Relaxed structures: Fd-3m CoCr2O4(111) on P63/mmc MoTe2(0001)

2 cells of CoCr2O4(111) on 6 of MoTe2(0001), with [10-1] along [1-100]; the film is strained by +4.6% and +4.6% in the plane and −2.9% along its normal. The learned potential PET-MAD placed the film on the substrate, for up to three pairs of terminations. DFT then relaxed up to 6 Å on each side of the interface, with the rest of the substrate held and the rest of the film rigid, and the same atoms of each slab alone.

The strained slab of Fd-3m CoCr2O4(111) alone (16 Co, 32 Cr and 64 O atoms), relaxed in r2SCAN+rVV10:
112
Lattice="0 6.1415 0 -10.6375 0 0 0 0 34.56" pbc="T T F"
O -1.916 3.121 6.958
Cr -0.71 2.47 8.009
Co -3.202 3.578 8.298
O -10.36 0.93 9.131
O -10.322 3.665 9.214
O -4.846 4.045 9.2
Co -9.401 5.398 9.165
O -7.57 2.237 9.347
O -7.571 5.359 9.349
O -2.036 2.283 9.38
O -2.235 5.192 9.407
Cr -6.635 3.796 10.176
Cr -6.819 0.727 10.297
Cr -1.342 0.695 10.322
Cr -9.287 2.275 10.285
Cr -1.289 3.777 10.449
Cr -3.936 5.161 10.405
O -5.742 5.379 11.242
O -5.919 2.254 11.338
O -3.004 0.549 11.43
O -8.335 0.916 11.445
O -0.398 2.212 11.35
O -8.295 3.632 11.396
O -0.573 5.349 11.44
O -2.979 3.927 11.53
Co -4.005 2.21 11.973
Co -9.256 5.312 11.968
Cr -7.482 2.302 12.62
Cr -2.171 5.366 12.671
Co -5.725 5.361 13.22
Co -0.385 2.277 13.292
O -1.384 0.598 13.846
O -6.703 3.669 13.846
O -6.672 0.908 13.856
O -9.078 2.315 13.85
O -3.938 2.311 13.924
O -1.353 3.979 13.856
O -9.257 5.382 13.924
O -3.759 5.386 13.85
Cr -8.372 0.764 14.951
Cr -3.051 0.764 14.952
Cr -5.712 2.296 14.953
Cr -8.37 3.835 14.952
Cr -3.053 3.835 14.951
Cr -0.393 5.367 14.953
O -10.07 0.617 16.049
O -7.485 2.285 15.98
O -4.751 3.688 16.049
O -2.166 5.356 15.98
O -4.718 0.928 16.059
O -2.345 2.281 16.055
O -10.037 3.999 16.059
O -7.664 5.352 16.055
Co -0.392 2.305 16.626
Co -5.711 5.376 16.626
Cr -3.938 2.299 17.28
Cr -9.257 5.369 17.28
Co -7.484 2.292 17.933
Co -2.165 5.362 17.933
O -8.476 0.598 18.501
O -3.126 0.908 18.512
O -5.532 2.315 18.506
O -3.157 3.669 18.501
O -8.445 3.979 18.512
O -0.213 5.386 18.506
O -0.392 2.311 18.58
O -5.711 5.382 18.58
Cr -10.143 0.764 19.607
Cr -4.826 0.764 19.607
Cr -2.166 2.296 19.608
Cr -10.145 3.835 19.607
Cr -4.824 3.835 19.607
Cr -7.485 5.367 19.608
O -3.939 2.285 20.635
O -9.258 5.356 20.635
O -6.524 0.617 20.704
O -1.173 0.928 20.714
O -9.437 2.281 20.71
O -1.205 3.688 20.704
O -6.491 3.999 20.714
O -4.118 5.352 20.71
Co -7.478 2.325 21.349
Co -2.192 5.364 21.289
Cr -0.385 2.298 21.898
Cr -5.712 5.417 21.981
Co -3.924 2.221 22.566
Co -9.169 5.255 22.614
O -10.219 0.811 23.002
O -4.791 3.948 23.136
O -4.865 0.577 23.174
O -1.978 2.269 23.184
O -10.171 3.578 23.153
O -2.219 5.327 23.249
O -7.263 5.343 23.263
O -7.528 2.429 23.382
Cr -1.233 0.668 24.112
Cr -9.265 2.041 24.148
Cr -6.322 3.719 24.267
Cr -1.148 3.704 24.317
Cr -3.925 5.39 24.285
Cr -6.627 0.628 24.639
O -0.486 5.307 25.144
O -0.287 2.1 25.203
O -5.714 2.22 25.308
O -5.638 5.239 25.288
O -2.923 0.563 25.444
O -8.409 0.909 25.419
Co -3.838 2.294 25.634
O -2.791 3.967 25.582
Co -9.996 0.472 26.454
Cr -1.862 5.436 26.484
O -0.736 6.131 27.67

The interface (16 Co, 32 Cr, 24 Mo, 64 O and 48 Te atoms), relaxed in r2SCAN+rVV10:
184
Lattice="0 6.1415 0 -10.6375 0 0 0 0 60.48" pbc="T T F"
Te -8.87 1.024 6.531
Te -5.324 1.024 6.531
Te -1.778 1.024 6.531
Te -7.097 4.094 6.531
Te -3.551 4.094 6.531
Te -0.005 4.094 6.531
Mo -7.099 2.048 8.32
Mo -3.553 2.048 8.32
Mo -0.007 2.048 8.32
Mo -8.871 5.119 8.32
Mo -5.326 5.119 8.32
Mo -1.78 5.119 8.32
Te -8.87 1.024 10.114
Te -5.325 1.024 10.114
Te -1.779 1.024 10.114
Te -7.098 4.094 10.114
Te -3.552 4.094 10.114
Te -0.006 4.094 10.114
Te -7.092 2.047 13.592
Te -3.546 2.047 13.592
Te 0 2.047 13.592
Te -8.865 5.118 13.592
Te -5.319 5.118 13.592
Te -1.773 5.118 13.592
Mo -8.865 1.024 15.387
Mo -5.319 1.024 15.387
Mo -1.773 1.024 15.387
Mo -7.092 4.094 15.387
Mo -3.546 4.094 15.387
Mo 0 4.094 15.387
Te -7.092 2.047 17.183
Te -3.546 2.047 17.183
Te 0 2.047 17.183
Te -8.865 5.118 17.183
Te -5.319 5.118 17.183
Te -1.773 5.118 17.183
Te -8.865 1.024 20.712
Te -5.319 1.024 20.712
Te -1.773 1.024 20.712
Te -7.092 4.094 20.712
Te -3.546 4.094 20.712
Te 0 4.094 20.712
Mo -7.092 2.047 22.507
Mo -3.546 2.047 22.507
Mo 0 2.047 22.507
Mo -8.865 5.118 22.507
Mo -5.319 5.118 22.507
Mo -1.773 5.118 22.507
Te -8.865 1.024 24.302
Te -5.319 1.024 24.302
Te -1.773 1.024 24.302
Te -7.092 4.094 24.302
Te -3.546 4.094 24.302
Te 0 4.094 24.302
Te -5.342 5.206 27.842
Te -7.103 2.124 27.87
Te -3.574 2.114 27.867
Te -0.017 2.144 27.862
Te -8.863 5.218 27.893
Te -1.808 5.212 27.86
Mo -3.602 4.171 29.638
Mo -0.035 4.196 29.645
Mo -8.886 1.149 29.679
Mo -5.343 1.087 29.674
Mo -1.785 1.121 29.666
Mo -7.057 4.161 29.663
Te -8.84 5.194 31.394
Te -1.846 5.189 31.418
Te -7.1 2.131 31.483
Te -3.565 2.131 31.459
Te -0.029 2.187 31.456
Te -5.322 5.194 31.482
O -0.115 0.145 33.273
Cr -9.483 5.42 34.175
Co -1.555 0.277 34.443
Co -7.592 2.233 35.229
O -8.543 3.901 35.316
O -8.525 0.503 35.361
O -3.037 0.8 35.461
O -5.759 2.225 35.499
O -5.777 5.245 35.518
O -0.219 5.287 35.536
O -0.449 2.088 35.605
Cr -4.854 0.655 36.365
Cr -10.193 3.695 36.499
Cr -5.036 3.731 36.474
Cr -7.5 5.275 36.461
Cr -10.143 0.647 36.598
Cr -2.146 2.036 36.594
O -3.962 2.252 37.419
O -9.242 5.231 37.518
O -4.144 5.258 37.528
O -6.516 0.502 37.567
O -9.425 2.21 37.618
O -1.214 3.567 37.608
O -6.551 3.917 37.621
O -1.187 0.79 37.7
Co -7.48 2.178 38.147
Co -2.222 5.226 38.148
Cr -0.385 2.23 38.845
Cr -5.703 5.31 38.798
Co -3.943 2.232 39.398
Co -9.242 5.289 39.46
O -4.922 0.537 40.023
O -10.21 0.848 40.034
O -1.978 2.254 40.028
O -10.241 3.608 40.023
O -4.891 3.918 40.034
O -7.297 5.325 40.028
O -7.476 2.251 40.102
O -2.157 5.322 40.102
Cr -6.589 0.703 41.13
Cr -1.272 0.704 41.129
Cr -9.25 2.236 41.131
Cr -6.591 3.774 41.129
Cr -1.271 3.774 41.13
Cr -3.931 5.307 41.131
O -2.971 0.557 42.227
O -8.257 0.868 42.237
O -5.884 2.221 42.232
O -0.386 2.225 42.158
O -8.289 3.628 42.227
O -2.938 3.939 42.237
O -5.704 5.295 42.158
O -0.565 5.292 42.232
Co -3.931 2.245 42.804
Co -9.249 5.316 42.804
Cr -7.476 2.238 43.457
Cr -2.158 5.309 43.457
Co -0.385 2.231 44.11
Co -5.704 5.302 44.11
O -1.376 0.537 44.679
O -6.664 0.848 44.689
O -9.07 2.254 44.683
O -6.695 3.608 44.679
O -1.345 3.918 44.689
O -3.751 5.325 44.683
O -3.93 2.251 44.757
O -9.249 5.322 44.757
Cr -8.364 0.704 45.784
Cr -3.043 0.703 45.785
Cr -5.704 2.236 45.786
Cr -8.362 3.774 45.785
Cr -3.045 3.774 45.784
Cr -0.386 5.307 45.786
O -7.477 2.225 46.813
O -2.158 5.295 46.813
O -10.062 0.557 46.882
O -4.711 0.868 46.892
O -2.338 2.221 46.888
O -4.744 3.628 46.882
O -10.03 3.939 46.892
O -7.657 5.292 46.888
Co -0.411 2.233 47.466
Co -5.697 5.335 47.528
Cr -9.241 5.309 48.076
Cr -3.932 2.283 48.159
Co -2.143 5.231 48.745
Co -7.388 2.121 48.792
O -8.438 3.819 49.178
O -8.387 0.442 49.333
O -3.007 0.819 49.313
O -5.482 2.205 49.44
O -0.445 2.206 49.425
O -3.093 3.59 49.357
O -0.196 5.28 49.363
O -5.742 5.435 49.561
Cr -10.088 3.675 50.286
Cr -7.48 5.045 50.325
Cr -4.539 0.59 50.445
Cr -9.998 0.563 50.504
Cr -2.142 2.26 50.464
Cr -4.836 3.642 50.808
O -9.342 2.173 51.317
O -9.141 5.107 51.38
O -3.852 2.109 51.465
O -3.93 5.234 51.487
O -1.141 3.573 51.628
O -6.624 3.913 51.594
O -1.004 0.835 51.76
Co -2.055 5.306 51.814
Co -8.203 3.467 52.629
Cr -0.076 2.307 52.662
O -9.578 2.99 53.846

The strained slab of Fd-3m CoCr2O4(111) alone (16 Co, 32 Cr and 64 O atoms), relaxed in r2SCAN+rVV10:
112
Lattice="0 6.1415 0 -10.6375 0 0 0 0 34.56" pbc="T T F"
O -0.149 0.057 6.958
Cr -9.581 5.55 8.009
Co -1.433 0.519 8.298
O -8.593 4.008 9.131
O -8.556 0.602 9.214
O -3.08 0.984 9.198
Co -7.635 2.335 9.165
O -5.804 2.296 9.35
O -5.803 5.316 9.346
O -0.469 2.128 9.407
O -0.269 5.362 9.38
Cr -4.869 0.734 10.177
Cr -10.213 3.774 10.322
Cr -5.052 3.806 10.296
Cr -7.519 5.353 10.285
Cr -10.16 0.715 10.449
Cr -2.17 2.097 10.405
O -3.976 2.315 11.242
O -4.152 5.332 11.338
O -6.528 0.57 11.396
O -9.443 2.286 11.441
O -1.237 3.627 11.43
O -6.568 3.995 11.445
O -9.269 5.29 11.35
O -1.212 0.865 11.53
Co -7.489 2.249 11.968
Co -2.238 5.289 11.973
Cr -5.715 5.381 12.62
Cr -0.404 2.303 12.671
Co -3.958 2.298 13.22
Co -9.255 5.356 13.292
O -4.936 0.606 13.846
O -10.255 3.677 13.846
O -10.223 0.916 13.856
O -7.49 2.319 13.924
O -1.992 2.323 13.85
O -4.905 3.987 13.856
O -7.311 5.394 13.85
O -2.171 5.39 13.924
Cr -6.603 0.772 14.952
Cr -1.286 0.772 14.951
Cr -9.264 2.304 14.953
Cr -6.605 3.843 14.951
Cr -1.284 3.843 14.952
Cr -3.945 5.375 14.953
O -2.984 0.625 16.049
O -0.399 2.293 15.98
O -8.303 3.696 16.049
O -5.718 5.364 15.98
O -8.27 0.936 16.059
O -5.897 2.289 16.055
O -2.951 4.007 16.059
O -0.579 5.36 16.055
Co -3.944 2.313 16.626
Co -9.263 5.384 16.626
Cr -7.49 2.307 17.28
Cr -2.171 5.377 17.28
Co -0.398 2.3 17.933
Co -5.717 5.37 17.933
O -1.39 0.606 18.501
O -6.678 0.916 18.512
O -9.084 2.323 18.506
O -6.709 3.677 18.501
O -1.359 3.987 18.512
O -3.765 5.394 18.506
O -3.944 2.319 18.58
O -9.263 5.39 18.58
Cr -8.377 0.772 19.607
Cr -3.057 0.772 19.607
Cr -5.718 2.304 19.608
Cr -8.376 3.843 19.607
Cr -3.059 3.843 19.607
Cr -0.399 5.375 19.608
O -7.491 2.293 20.635
O -2.172 5.364 20.635
O -10.076 0.625 20.704
O -4.724 0.936 20.714
O -2.351 2.289 20.71
O -4.757 3.696 20.704
O -10.043 4.007 20.714
O -7.67 5.36 20.71
Co -0.425 2.302 21.289
Co -5.71 5.403 21.35
Cr -9.255 5.377 21.899
Cr -3.946 2.352 21.981
Co -7.401 2.189 22.614
Co -2.157 5.3 22.568
O -8.452 3.887 23.001
O -3.021 0.887 23.135
O -8.401 0.511 23.155
O -0.458 2.275 23.247
O -3.107 3.659 23.179
O -0.209 5.349 23.186
O -5.495 2.274 23.262
O -5.756 5.503 23.384
Cr -10.102 3.744 24.109
Cr -7.494 5.113 24.148
Cr -10.012 0.631 24.326
Cr -4.552 0.659 24.268
Cr -2.155 2.329 24.286
Cr -4.85 3.71 24.63
O -9.355 2.242 25.14
O -9.155 5.175 25.203
O -3.865 2.178 25.287
O -3.944 5.302 25.31
O -6.637 3.981 25.416
O -1.155 3.641 25.45
O -1.017 0.903 25.582
Co -2.069 5.374 25.636
Cr -0.089 2.375 26.485
Co -8.216 3.535 26.451
O -9.592 3.059 27.668
